Relaxed structures from a DFT study of Ta on Mo's site beside a vacancy of Te in free-standing monolayer 2H-MoTe2

They can include metastable forms and reference structures, such as a clean host or a free molecule. Learned potentials proposed many of the starting structures, and made any amorphous part.

A slab (Mo35TaTe71, charge -2, net moment 1 μB), relaxed in r2SCAN+rVV10:
107
Lattice="21.2375 0 0 -10.6187 18.3922 0 0 0 20" pbc="T T F"
Te 0 2.124 8.018
Te 3.566 2.048 8.249
Te 17.671 2.048 8.249
Te -1.784 5.105 8.279
Te 1.783 5.106 8.278
Te 5.316 5.113 8.345
Te 15.921 5.113 8.345
Te 0 8.191 8.32
Te -8.873 17.375 8.307
Te -5.297 17.361 8.331
Te 5.297 17.361 8.33
Te 8.873 17.375 8.307
Te 7.086 2.044 8.359
Te 10.619 2.044 8.378
Te 14.151 2.044 8.359
Te 8.852 5.111 8.386
Te 12.385 5.111 8.386
Te -3.542 8.18 8.355
Te 3.542 8.18 8.355
Te 7.079 8.179 8.393
Te 10.618 8.18 8.401
Te 14.158 8.179 8.393
Te -5.311 11.242 8.384
Te -1.771 11.245 8.368
Te 1.771 11.245 8.368
Te 5.311 11.242 8.384
Te 8.849 11.246 8.4
Te 12.388 11.246 8.4
Te -7.084 14.305 8.366
Te -3.539 14.302 8.371
Te 0 14.304 8.368
Te 3.538 14.302 8.371
Te 7.083 14.305 8.366
Te 10.618 14.311 8.372
Te -1.764 17.367 8.363
Te 1.763 17.367 8.363
Ta -0.001 0.27 10.031
Mo 1.714 2.962 9.95
Mo 19.523 2.961 9.951
Mo 3.544 0.03 10.076
Mo 17.693 0.03 10.075
Mo 5.28 3.061 10.116
Mo 15.957 3.061 10.116
Mo 0 6.125 10.068
Mo 3.535 6.117 10.117
Mo 17.702 6.117 10.117
Mo -1.76 9.189 10.143
Mo 1.759 9.189 10.143
Mo -8.851 15.333 10.145
Mo 8.85 15.334 10.145
Mo -3.542 18.385 10.143
Mo 3.542 18.385 10.143
Mo 8.844 3.061 10.168
Mo 12.393 3.061 10.168
Mo 7.07 6.121 10.168
Mo 10.618 6.13 10.186
Mo 14.167 6.121 10.169
Mo -5.295 9.195 10.173
Mo 5.295 9.195 10.172
Mo 8.846 9.199 10.191
Mo 12.391 9.199 10.191
Mo -7.07 12.274 10.179
Mo -3.536 12.262 10.168
Mo 0 12.263 10.161
Mo 3.536 12.262 10.168
Mo 7.07 12.274 10.179
Mo 10.618 12.279 10.185
Mo -5.313 15.336 10.151
Mo -1.767 15.328 10.161
Mo 1.767 15.328 10.161
Mo 5.313 15.336 10.151
Mo 0 18.388 10.163
Te -1.706 4.961 11.819
Te 1.706 4.961 11.819
Te 3.402 2.041 11.867
Te 7.031 2.041 11.931
Te 14.207 2.041 11.931
Te 17.834 2.041 11.868
Te 5.268 5.084 11.931
Te 15.969 5.084 11.931
Te -3.509 8.133 11.938
Te 0 8.117 11.914
Te 3.508 8.133 11.938
Te -1.764 11.222 11.949
Te 1.764 11.223 11.949
Te -5.352 17.402 11.914
Te -1.783 17.375 11.949
Te 1.782 17.375 11.949
Te 5.352 17.402 11.914
Te -8.897 17.492 11.88
Te 8.897 17.493 11.88
Te 10.618 2.038 11.958
Te 8.835 5.099 11.967
Te 12.402 5.099 11.967
Te 7.06 8.165 11.966
Te 10.618 8.175 11.982
Te 14.177 8.165 11.966
Te -5.3 11.24 11.966
Te 5.3 11.24 11.966
Te 8.843 11.257 11.975
Te 12.393 11.257 11.974
Te -7.09 14.343 11.955
Te -3.548 14.316 11.95
Te 0 14.305 11.955
Te 3.547 14.316 11.95
Te 7.089 14.344 11.955
Te 10.618 14.353 11.955

A slab (Mo35TaTe71, charge -2, net moment 3 μB), relaxed in r2SCAN+rVV10:
107
Lattice="21.2375 0 0 -10.6187 18.3922 0 0 0 20" pbc="T T F"
Te 3.663 2.02 8.113
Te 17.52 2.001 8.081
Te -6.962 14.28 8.13
Te 6.961 14.29 8.129
Te -8.637 17.438 8.111
Te 8.643 17.457 8.12
Te 7.142 2.042 8.187
Te 10.608 2.044 8.218
Te 14.064 2.035 8.184
Te -1.736 5.05 8.189
Te 1.775 5.093 8.15
Te 8.86 5.139 8.2
Te 12.379 5.138 8.199
Te 0.004 8.143 8.23
Te -3.533 8.154 8.187
Te 3.543 8.171 8.195
Te 7.093 8.21 8.202
Te 10.622 8.232 8.23
Te 14.153 8.202 8.204
Te -5.289 11.228 8.229
Te -1.759 11.205 8.197
Te 1.758 11.212 8.193
Te 5.293 11.241 8.229
Te 8.861 11.33 8.209
Te 12.38 11.326 8.208
Te -3.483 14.272 8.187
Te -0.005 14.27 8.211
Te 3.475 14.276 8.187
Te -5.2 17.342 8.233
Te -1.738 17.347 8.184
Te 1.72 17.345 8.182
Te 5.19 17.343 8.239
Te 5.318 5.109 8.257
Te 15.934 5.096 8.27
Te 10.615 14.549 8.341
Mo 7.181 0.006 9.999
Mo 14.032 0.002 9.999
Mo 3.69 0.066 10
Mo 17.535 0.086 10
Te -0.018 1.708 10
Mo 5.381 2.996 10
Mo 15.829 2.97 10
Mo 8.856 3.092 9.999
Mo 12.359 3.093 9.999
Mo 18.988 3.095 10
Mo 2.167 3.167 10
Mo 0.047 6.088 10.001
Mo -3.473 6.156 10
Mo 3.501 6.157 10
Mo 7.119 6.173 10
Mo 10.621 6.157 10
Mo 14.122 6.167 10
Mo -5.292 9.171 10
Mo -1.791 9.181 10
Mo 1.787 9.195 10
Mo 5.307 9.185 10
Mo 8.837 9.274 10
Mo 12.407 9.271 10
Mo 0 12.221 10
Mo -7.061 12.304 10
Mo -3.493 12.255 10
Mo 3.487 12.259 10
Mo 7.065 12.314 10
Mo 10.621 12.361 10
Mo 5.227 15.25 10
Mo -5.233 15.254 10
Mo -1.756 15.316 9.999
Mo 1.743 15.318 9.999
Mo -8.517 15.385 10
Mo 8.514 15.393 10
Ta 10.623 17.151 10
Mo -0.009 18.361 9.999
Te 5.319 5.109 11.742
Te 15.933 5.096 11.73
Te 10.615 14.549 11.659
Te 7.143 2.042 11.811
Te 10.608 2.044 11.78
Te 14.064 2.035 11.814
Te -1.736 5.049 11.812
Te 8.861 5.139 11.799
Te 12.379 5.137 11.8
Te 0.004 8.143 11.771
Te -3.533 8.154 11.814
Te 3.544 8.171 11.805
Te 7.093 8.21 11.798
Te 10.622 8.231 11.77
Te 14.153 8.201 11.796
Te -5.289 11.229 11.771
Te -1.759 11.206 11.803
Te 1.758 11.212 11.807
Te 5.292 11.242 11.771
Te 8.861 11.33 11.791
Te 12.38 11.325 11.792
Te -3.482 14.273 11.812
Te -0.005 14.271 11.788
Te 3.474 14.277 11.812
Te -5.2 17.342 11.766
Te -1.738 17.347 11.814
Te 1.72 17.345 11.816
Te 5.19 17.343 11.76
Te 3.664 2.019 11.887
Te 17.519 2.001 11.919
Te 1.775 5.093 11.85
Te -6.962 14.281 11.87
Te 6.961 14.29 11.871
Te -8.636 17.439 11.889
Te 8.643 17.456 11.88

A slab (Mo35TaTe71, charge +1, net moment 2 μB), relaxed in HSE06:
107
Lattice="21.0747 0 0 -10.5374 18.2512 0 0 0 20" pbc="T T F"
Te -0.005 2.08 7.998
Te 3.488 2.069 8.314
Te -1.769 5.041 8.35
Te 1.776 5.049 8.301
Te -7.014 14.176 8.347
Te -8.789 17.226 8.337
Te 7.021 2.04 8.385
Te 10.541 2.041 8.412
Te 14.05 2.035 8.373
Te 17.594 2.063 8.372
Te 5.277 5.081 8.37
Te 8.779 5.076 8.402
Te 12.29 5.074 8.412
Te 15.797 5.078 8.397
Te -3.519 8.112 8.353
Te 0.003 8.118 8.356
Te 3.518 8.108 8.385
Te 7.026 8.112 8.403
Te 10.535 8.113 8.426
Te 14.044 8.112 8.4
Te -5.274 11.142 8.415
Te -1.753 11.15 8.388
Te 5.275 11.149 8.41
Te 12.291 11.149 8.4
Te 1.765 11.158 8.38
Te 8.776 11.15 8.41
Te -3.512 14.199 8.387
Te 0.005 14.198 8.391
Te 3.52 14.197 8.397
Te 7.012 14.18 8.364
Te 10.536 14.189 8.408
Te -5.259 17.241 8.356
Te -1.747 17.245 8.377
Te 1.76 17.247 8.394
Te 5.262 17.24 8.367
Te 8.785 17.225 8.351
Mo 1.571 2.974 9.998
Mo 3.505 0.049 10.096
Mo 17.562 0.028 10.123
Ta 0.002 0.299 10.054
Mo -1.529 2.948 10.058
Mo 5.227 3.06 10.144
Mo 0.016 6.044 10.093
Mo 3.499 6.05 10.146
Mo 7.024 -0.001 10.16
Mo 10.535 0 10.182
Mo 14.069 0.02 10.174
Mo 12.325 3.043 10.194
Mo 15.796 3.042 10.171
Mo 8.768 3.053 10.188
Mo -3.507 6.115 10.165
Mo 7.016 6.083 10.188
Mo 10.532 6.075 10.203
Mo 14.048 6.096 10.197
Mo -1.771 9.094 10.16
Mo 1.751 9.123 10.162
Mo 5.266 9.111 10.189
Mo 8.767 9.129 10.203
Mo 12.31 9.135 10.202
Mo 15.819 9.084 10.187
Mo -3.504 12.171 10.177
Mo 0.01 12.158 10.173
Mo 3.51 12.166 10.184
Mo 7.029 12.189 10.195
Mo 10.54 12.154 10.195
Mo 14.032 12.188 10.186
Mo -8.723 15.179 10.162
Mo -5.298 15.21 10.159
Mo -1.758 15.223 10.172
Mo 1.764 15.217 10.178
Mo 5.295 15.22 10.175
Mo 8.732 15.18 10.172
Te 6.974 2.03 11.946
Te 17.717 2.049 11.882
Te 3.342 2.052 11.861
Te 1.686 4.936 11.877
Te -1.683 4.963 11.88
Te 0.003 8.055 11.919
Te 10.544 14.216 11.945
Te -8.813 17.325 11.884
Te -5.31 17.272 11.919
Te 5.303 17.266 11.948
Te 8.828 17.328 11.899
Te 10.534 2.031 11.967
Te 14.079 2.022 11.991
Te 5.236 5.056 11.959
Te 8.763 5.066 11.988
Te 12.296 5.066 11.988
Te 15.826 5.069 11.961
Te -3.488 8.097 11.99
Te 3.487 8.071 11.951
Te 7.011 8.102 11.988
Te 10.536 8.114 11.983
Te 14.059 8.114 11.994
Te -5.265 11.149 11.953
Te -1.749 11.135 11.952
Te 1.755 11.14 11.966
Te 5.264 11.148 11.972
Te 8.775 11.16 11.989
Te 12.299 11.163 11.992
Te -7.012 14.21 11.993
Te -3.523 14.212 11.951
Te -0.001 14.196 11.956
Te 3.523 14.205 11.962
Te 7.016 14.211 12.002
Te -1.769 17.245 11.965
Te 1.768 17.247 11.962

A slab (Mo35TaTe71, charge +1, net moment 2 μB), relaxed in HSE06:
107
Lattice="21.0747 0 0 -10.5374 18.2512 0 0 0 20" pbc="T T F"
Te -8.721 17.175 8.106
Te 17.537 2.041 8.23
Te 0.008 2.057 8.245
Te 3.531 2.059 8.226
Te -1.779 5.101 8.167
Te 1.788 5.073 8.214
Te 8.735 17.198 8.18
Te 7.039 2.044 8.284
Te 10.533 2.037 8.31
Te 14.035 2.04 8.287
Te 5.274 5.082 8.31
Te 8.785 5.082 8.308
Te 12.292 5.08 8.311
Te 15.806 5.085 8.297
Te -3.521 8.116 8.295
Te 0.004 8.096 8.311
Te 3.524 8.117 8.289
Te 7.032 8.118 8.308
Te 10.538 8.115 8.315
Te 14.044 8.12 8.304
Te 5.267 11.147 8.306
Te 12.295 11.147 8.302
Te -5.266 11.151 8.312
Te -1.757 11.155 8.296
Te 1.757 11.153 8.299
Te 8.782 11.151 8.307
Te -7.02 14.18 8.295
Te -3.511 14.196 8.294
Te -0.004 14.195 8.306
Te 3.509 14.192 8.298
Te 7.02 14.18 8.291
Te 10.548 14.192 8.285
Te -1.754 17.242 8.295
Te 1.747 17.241 8.298
Te 5.238 17.233 8.265
Te -5.267 17.254 8.302
Ta -10.446 18.139 9.92
Mo 3.438 0.05 10.023
Mo 17.551 0.009 10.024
Mo 1.774 3.079 9.978
Mo -1.77 3.15 9.957
Mo -0.009 5.974 10.029
Mo 7.035 0.029 10.078
Mo 10.534 0.003 10.09
Mo 14.055 0.012 10.075
Mo 5.26 3.026 10.07
Mo 12.299 3.047 10.093
Mo 15.816 3.044 10.062
Mo 8.771 3.055 10.094
Mo -3.464 6.063 10.068
Mo 3.477 6.085 10.076
Mo 7.032 6.095 10.097
Mo 10.538 6.088 10.103
Mo 14.057 6.096 10.093
Mo -1.769 9.122 10.08
Mo 1.778 9.118 10.082
Mo 5.267 9.116 10.096
Mo 8.783 9.131 10.102
Mo 12.294 9.13 10.101
Mo 15.803 9.116 10.095
Mo -3.506 12.173 10.092
Mo -0.002 12.157 10.089
Mo 3.512 12.168 10.091
Mo 7.022 12.166 10.091
Mo 10.545 12.176 10.087
Mo 14.042 12.164 10.092
Mo -5.274 15.209 10.076
Mo -1.766 15.217 10.088
Mo 1.759 15.213 10.088
Mo 5.273 15.226 10.074
Mo 8.793 15.221 10.053
Mo -8.783 15.255 10.054
Te 3.442 2.043 11.824
Te 17.641 2.036 11.801
Te 1.724 5.003 11.846
Te 0.003 8.047 11.819
Te 10.548 14.229 11.848
Te -5.313 17.279 11.819
Te 8.801 17.295 11.816
Te 7.011 2.036 11.879
Te 10.535 2.033 11.877
Te 14.07 2.035 11.869
Te -1.717 5.012 11.875
Te 5.253 5.065 11.854
Te 8.779 5.075 11.891
Te 12.302 5.073 11.885
Te 15.832 5.066 11.856
Te -3.502 8.091 11.869
Te 3.506 8.098 11.882
Te 7.025 8.116 11.891
Te 10.538 8.116 11.892
Te 14.052 8.114 11.892
Te -1.755 11.144 11.879
Te 1.755 11.144 11.876
Te -5.266 11.156 11.877
Te 5.266 11.153 11.881
Te 8.785 11.167 11.883
Te 12.291 11.161 11.888
Te -7.041 14.217 11.857
Te -3.523 14.207 11.878
Te -0.003 14.196 11.871
Te 3.521 14.204 11.871
Te 7.04 14.216 11.857
Te -1.767 17.245 11.876
Te 1.762 17.245 11.872
Te -8.785 17.286 11.894
Te 5.283 17.259 11.852

A slab (Mo35TaTe71, charge -1), relaxed in HSE06:
107
Lattice="21.0747 0 0 -10.5374 18.2512 0 0 0 20" pbc="T T F"
Te 0 2.078 8.025
Te 3.484 2.06 8.311
Te 17.591 2.06 8.311
Te -1.773 5.045 8.294
Te 1.774 5.046 8.293
Te 0 8.117 8.337
Te -8.789 17.222 8.294
Te -5.263 17.24 8.343
Te 5.263 17.239 8.343
Te 8.788 17.221 8.292
Te 7.018 2.038 8.373
Te 10.537 2.035 8.391
Te 14.057 2.038 8.374
Te 5.274 5.077 8.36
Te 8.782 5.074 8.397
Te 12.293 5.074 8.397
Te 15.801 5.077 8.359
Te -3.516 8.106 8.367
Te 3.516 8.107 8.367
Te 7.027 8.113 8.396
Te 10.538 8.114 8.403
Te 14.048 8.114 8.396
Te -5.269 11.149 8.387
Te 5.269 11.149 8.387
Te -1.759 11.155 8.373
Te 1.758 11.155 8.373
Te 8.78 11.152 8.398
Te 12.294 11.152 8.397
Te -7.026 14.188 8.369
Te -3.514 14.195 8.377
Te 0 14.197 8.375
Te 3.514 14.195 8.378
Te 7.026 14.187 8.369
Te 10.537 14.19 8.371
Te -1.754 17.241 8.375
Te 1.754 17.241 8.375
Ta -0.002 0.213 10.015
Mo -1.587 2.984 9.996
Mo 1.587 2.984 9.995
Mo 3.498 0.032 10.082
Mo 7.014 0.003 10.149
Mo 14.061 0.003 10.149
Mo 17.577 0.032 10.083
Mo 5.232 3.057 10.133
Mo 15.843 3.058 10.133
Mo 0 6.042 10.07
Mo 3.5 6.057 10.131
Mo 17.575 6.057 10.131
Mo -1.751 9.11 10.144
Mo 1.751 9.11 10.144
Mo -5.278 15.222 10.149
Mo 5.279 15.222 10.15
Mo 8.784 15.209 10.139
Mo 12.289 15.209 10.138
Mo 10.537 0.001 10.167
Mo 8.77 3.043 10.174
Mo 12.305 3.042 10.174
Mo 7.013 6.08 10.174
Mo 10.537 6.086 10.187
Mo 14.062 6.08 10.174
Mo -5.257 9.118 10.172
Mo 5.257 9.118 10.172
Mo 8.779 9.126 10.187
Mo 12.296 9.126 10.187
Mo -7.019 12.173 10.174
Mo -3.511 12.166 10.165
Mo 0 12.165 10.159
Mo 3.511 12.165 10.165
Mo 7.018 12.172 10.174
Mo 10.538 12.175 10.176
Mo -1.757 15.212 10.161
Mo 1.756 15.212 10.161
Te 3.345 2.042 11.847
Te 17.728 2.042 11.847
Te 6.973 2.03 11.934
Te 14.102 2.03 11.934
Te -1.678 4.946 11.858
Te 1.679 4.946 11.858
Te 5.233 5.055 11.942
Te 15.842 5.055 11.942
Te 0 8.045 11.9
Te -3.485 8.072 11.935
Te 3.484 8.072 11.935
Te -1.752 11.135 11.94
Te 1.751 11.135 11.94
Te -7.038 14.227 11.942
Te -3.524 14.207 11.94
Te 0 14.195 11.945
Te 3.524 14.207 11.94
Te 7.037 14.226 11.943
Te 10.537 14.229 11.94
Te -1.771 17.244 11.943
Te 1.771 17.244 11.943
Te -8.825 17.333 11.879
Te -5.318 17.274 11.91
Te 5.317 17.273 11.911
Te 8.824 17.333 11.88
Te 10.538 2.027 11.954
Te 8.769 5.065 11.964
Te 12.306 5.065 11.964
Te 7.011 8.107 11.963
Te 10.538 8.114 11.975
Te 14.064 8.107 11.963
Te -5.261 11.152 11.956
Te 5.261 11.151 11.957
Te 8.777 11.167 11.964
Te 12.297 11.167 11.964

A slab (Mo35TaTe71, charge -2, net moment 1 μB), relaxed in HSE06:
107
Lattice="21.0747 0 0 -10.5374 18.2512 0 0 0 20" pbc="T T F"
Te 0 2.11 8.038
Te 3.542 2.031 8.252
Te 17.532 2.031 8.251
Te -1.77 5.076 8.279
Te 1.769 5.076 8.28
Te 5.275 5.074 8.345
Te 15.799 5.074 8.345
Te 0 8.136 8.317
Te -8.795 17.233 8.302
Te -5.254 17.227 8.332
Te 5.254 17.227 8.331
Te 8.796 17.235 8.303
Te 7.032 2.029 8.359
Te 10.537 2.029 8.376
Te 14.042 2.029 8.358
Te 8.784 5.071 8.382
Te 12.29 5.071 8.382
Te -3.515 8.12 8.354
Te 3.515 8.12 8.353
Te 7.025 8.115 8.388
Te 10.537 8.115 8.394
Te 14.05 8.115 8.388
Te -5.27 11.155 8.379
Te -1.758 11.162 8.365
Te 1.758 11.162 8.365
Te 5.27 11.156 8.379
Te 8.781 11.158 8.393
Te 12.294 11.157 8.393
Te -7.027 14.192 8.363
Te -3.511 14.193 8.369
Te 0 14.197 8.366
Te 3.511 14.193 8.368
Te 7.028 14.193 8.363
Te 10.538 14.198 8.37
Te -1.749 17.235 8.361
Te 1.75 17.235 8.361
Mo 1.713 2.952 9.95
Mo 19.36 2.952 9.949
Ta 0.002 0.244 10.027
Mo 3.522 0.025 10.072
Mo 17.553 0.026 10.072
Mo 5.242 3.039 10.111
Mo 15.832 3.038 10.11
Mo -0.001 6.094 10.064
Mo 3.512 6.075 10.11
Mo 17.563 6.075 10.11
Mo -1.747 9.123 10.134
Mo 1.747 9.123 10.134
Mo -8.781 15.209 10.136
Mo -5.271 15.216 10.142
Mo 5.271 15.216 10.141
Mo 8.782 15.21 10.136
Mo -3.512 18.245 10.135
Mo 3.513 18.245 10.135
Mo 8.778 3.039 10.159
Mo 12.297 3.039 10.159
Mo 7.018 6.075 10.158
Mo 10.537 6.083 10.174
Mo 14.056 6.075 10.158
Mo -5.256 9.126 10.161
Mo 5.256 9.127 10.161
Mo 8.779 9.128 10.177
Mo 12.295 9.127 10.177
Mo -7.017 12.177 10.167
Mo -3.51 12.169 10.158
Mo 0 12.171 10.152
Mo 3.51 12.169 10.158
Mo 7.017 12.177 10.167
Mo 10.537 12.179 10.171
Mo -1.753 15.211 10.152
Mo 1.754 15.211 10.152
Mo 0 18.248 10.154
Te -1.697 4.937 11.809
Te 1.697 4.938 11.808
Te 3.383 2.024 11.856
Te 6.979 2.026 11.916
Te 10.537 2.023 11.942
Te 14.095 2.026 11.916
Te 17.692 2.024 11.856
Te 5.231 5.048 11.916
Te 15.843 5.047 11.915
Te 8.769 5.062 11.95
Te 12.306 5.061 11.95
Te -3.484 8.075 11.922
Te 0 8.066 11.903
Te 3.484 8.076 11.922
Te 7.008 8.103 11.947
Te 14.067 8.103 11.947
Te -1.751 11.14 11.932
Te 1.751 11.14 11.932
Te -5.26 11.154 11.948
Te 5.26 11.155 11.948
Te -7.034 14.228 11.938
Te -3.519 14.206 11.934
Te 0 14.197 11.938
Te 3.52 14.206 11.934
Te 7.034 14.229 11.937
Te 10.537 14.235 11.935
Te -1.767 17.242 11.934
Te 1.768 17.242 11.934
Te -8.817 17.343 11.873
Te -5.306 17.265 11.901
Te 5.306 17.266 11.9
Te 8.818 17.344 11.871
Te 10.537 8.112 11.962
Te 8.776 11.168 11.955
Te 12.298 11.168 11.955

A slab (Mo35TaTe71, charge +1, net moment 2 μB), relaxed in r2SCAN+rVV10:
107
Lattice="21.2375 0 0 -10.6187 18.3922 0 0 0 20" pbc="T T F"
Te 0 2.086 7.987
Te 3.511 2.081 8.335
Te 17.727 2.081 8.335
Te -1.786 5.079 8.321
Te 1.786 5.078 8.32
Te 7.075 2.054 8.392
Te 10.619 2.053 8.417
Te 14.162 2.054 8.393
Te 5.316 5.113 8.381
Te 8.848 5.114 8.416
Te 12.389 5.114 8.417
Te 15.922 5.113 8.382
Te -3.544 8.169 8.382
Te 0 8.178 8.354
Te 3.544 8.169 8.382
Te 7.083 8.172 8.411
Te 10.619 8.174 8.432
Te 14.154 8.172 8.412
Te -5.316 11.233 8.418
Te -1.774 11.241 8.387
Te 1.774 11.241 8.387
Te 5.316 11.233 8.417
Te 8.85 11.238 8.418
Te 12.388 11.238 8.418
Te -7.075 14.292 8.37
Te -3.543 14.309 8.399
Te 0 14.307 8.398
Te 3.544 14.309 8.399
Te 7.075 14.292 8.37
Te 10.619 14.304 8.41
Te -8.864 17.367 8.352
Te -5.305 17.374 8.367
Te -1.768 17.379 8.39
Te 1.768 17.379 8.39
Te 5.305 17.374 8.367
Te 8.864 17.367 8.352
Mo -1.565 2.974 10.025
Mo 1.566 2.974 10.025
Mo 3.53 0.045 10.118
Mo 17.707 0.044 10.119
Ta 0.001 0.316 10.062
Mo 0 6.086 10.097
Mo 7.07 0.005 10.18
Mo 14.168 0.004 10.18
Mo 5.277 3.075 10.166
Mo 8.833 3.071 10.206
Mo 12.405 3.071 10.206
Mo 15.961 3.075 10.167
Mo 3.53 6.109 10.162
Mo 7.066 6.129 10.206
Mo 10.619 6.123 10.22
Mo 14.172 6.129 10.207
Mo 17.707 6.11 10.163
Mo -1.766 9.183 10.171
Mo 1.766 9.183 10.171
Mo 5.303 9.172 10.202
Mo 8.839 9.2 10.22
Mo 12.399 9.2 10.22
Mo 15.935 9.172 10.202
Mo 0 12.25 10.185
Mo -7.088 12.283 10.207
Mo -3.534 12.262 10.194
Mo 3.535 12.262 10.194
Mo 7.087 12.283 10.207
Mo 10.619 12.26 10.213
Mo -8.811 15.309 10.183
Mo -5.337 15.332 10.18
Mo -1.772 15.34 10.189
Mo 1.772 15.34 10.189
Mo 5.337 15.333 10.181
Mo 8.812 15.309 10.183
Mo 0 18.388 10.197
Te 3.365 2.068 11.891
Te 17.873 2.068 11.891
Te -1.691 4.975 11.889
Te 1.691 4.974 11.889
Te 0 8.109 11.936
Te -8.9 17.477 11.905
Te 8.9 17.477 11.905
Te 7.032 2.044 11.981
Te 10.619 2.043 11.992
Te 14.206 2.044 11.982
Te 5.273 5.093 11.984
Te 8.835 5.105 12.009
Te 12.403 5.105 12.009
Te 15.965 5.093 11.984
Te -3.51 8.137 11.978
Te 3.51 8.137 11.978
Te 7.065 8.167 12.011
Te 10.619 8.174 12.011
Te 14.172 8.167 12.011
Te -5.304 11.234 11.987
Te -1.766 11.221 11.98
Te 1.766 11.221 11.98
Te 5.304 11.234 11.987
Te 8.844 11.249 12.012
Te 12.394 11.249 12.013
Te -7.074 14.326 12.013
Te -3.55 14.319 11.977
Te 0 14.303 11.977
Te 3.55 14.319 11.978
Te 7.075 14.326 12.013
Te 10.619 14.336 11.978
Te -5.354 17.405 11.951
Te -1.784 17.379 11.988
Te 1.784 17.379 11.988
Te 5.354 17.405 11.951

A slab (Mo35TaTe71, charge +1), relaxed in rev-vdW-DF2:
107
Lattice="21.2289 0 0 -10.6145 18.3848 0 0 0 20" pbc="T T F"
Te 0 2.091 7.968
Te 3.52 2.081 8.316
Te 17.711 2.08 8.324
Te -1.782 5.077 8.309
Te 1.784 5.079 8.306
Te 0 8.174 8.342
Te 14.153 2.05 8.371
Te 7.074 2.053 8.372
Te 10.614 2.051 8.403
Te 5.318 5.116 8.365
Te 8.849 5.112 8.397
Te 12.38 5.111 8.398
Te 15.91 5.113 8.366
Te -3.546 8.164 8.369
Te 3.546 8.168 8.368
Te 7.082 8.172 8.398
Te 10.614 8.174 8.42
Te 14.147 8.17 8.397
Te -5.316 11.231 8.405
Te -1.773 11.233 8.373
Te 1.773 11.234 8.374
Te 5.317 11.234 8.406
Te 8.853 11.242 8.407
Te 12.376 11.24 8.407
Te -7.074 14.29 8.364
Te -3.542 14.298 8.381
Te 0 14.302 8.386
Te 3.544 14.3 8.382
Te 7.078 14.293 8.369
Te 10.616 14.315 8.389
Te -8.863 17.371 8.357
Te -5.298 17.369 8.355
Te -1.764 17.367 8.37
Te 1.764 17.367 8.372
Te 5.298 17.369 8.358
Te 8.865 17.371 8.355
Mo -1.574 2.969 10.029
Mo 1.581 2.969 10.025
Mo 3.532 0.05 10.121
Mo 17.7 0.046 10.124
Ta 0 0.351 10.085
Mo 0.002 6.085 10.102
Mo 7.081 0.006 10.177
Mo 14.147 0.007 10.179
Mo 5.284 3.075 10.168
Mo 8.825 3.07 10.204
Mo 12.404 3.069 10.204
Mo 15.941 3.072 10.17
Mo 3.529 6.103 10.158
Mo 7.073 6.125 10.205
Mo 10.614 6.122 10.22
Mo 14.156 6.124 10.206
Mo 17.701 6.099 10.16
Mo -1.769 9.175 10.173
Mo 1.768 9.176 10.172
Mo 5.303 9.176 10.203
Mo 8.835 9.203 10.221
Mo 12.395 9.202 10.221
Mo 15.925 9.172 10.203
Mo -0.001 12.246 10.186
Mo -3.53 12.257 10.196
Mo 3.531 12.259 10.197
Mo 7.094 12.278 10.211
Mo 10.615 12.284 10.22
Mo 14.136 12.278 10.21
Mo -8.818 15.306 10.192
Mo -5.328 15.326 10.182
Mo -1.78 15.332 10.189
Mo 1.78 15.332 10.19
Mo 5.327 15.327 10.185
Mo 8.824 15.31 10.193
Mo -0.001 18.377 10.196
Te 3.383 2.076 11.906
Te 17.846 2.076 11.905
Te -1.688 4.972 11.909
Te 1.692 4.971 11.906
Te -8.893 17.478 11.922
Te 8.897 17.478 11.925
Te 7.035 2.044 11.998
Te 10.614 2.043 12.001
Te 14.192 2.042 12.001
Te 5.276 5.096 11.996
Te 8.834 5.101 12.026
Te 12.393 5.1 12.025
Te 15.953 5.094 11.997
Te -3.511 8.127 11.99
Te 0 8.105 11.955
Te 3.51 8.131 11.991
Te 7.063 8.163 12.026
Te 10.614 8.172 12.026
Te 14.166 8.162 12.027
Te -5.303 11.231 12.002
Te -1.763 11.212 11.997
Te 1.762 11.213 11.996
Te 5.303 11.234 12.004
Te 8.845 11.249 12.032
Te 12.385 11.248 12.031
Te -7.069 14.322 12.028
Te -3.549 14.309 11.998
Te -0.001 14.298 11.989
Te 3.548 14.31 12
Te 7.073 14.324 12.027
Te 10.618 14.346 12.015
Te -5.342 17.401 11.963
Te -1.779 17.37 12.005
Te 1.778 17.369 12.005
Te 5.342 17.401 11.965
